Relaxed structures: Zr3TaMn8

In Zr3TaMn8, the spins of the Mn atoms were started parallel, alternating in sign from one plane of Mn to the next, or absent. Indices refer to the conventional cell of the ordered crystal (R3m). On the cubic axes of the simpler crystal in which Zr and Ta aren't told apart, (11-20) is of the type {110}. The atoms, the lattice and the sizes of the moments relaxed in each state.

Zr3TaMn8 (R3m), no spin, relaxed in PBEsol (VASP):
{"group": "R3m", "cell": {"a": 4.851, "c": 23.781}, "sites": [["Mn", "3a", 0, 0, 0.3127], ["Mn", "3a", 0, 0, 0.8131], ["Mn", "9b", 0.0018, 0.5009, 0.5645], ["Mn", "9b", 0.168, 0.3361, 0.3949], ["Ta", "3a", 0, 0, 0.6251], ["Zr", "3a", 0, 0, 0.0003], ["Zr", "3a", 0, 0, 0.1259], ["Zr", "3a", 0, 0, 0.5008]]}
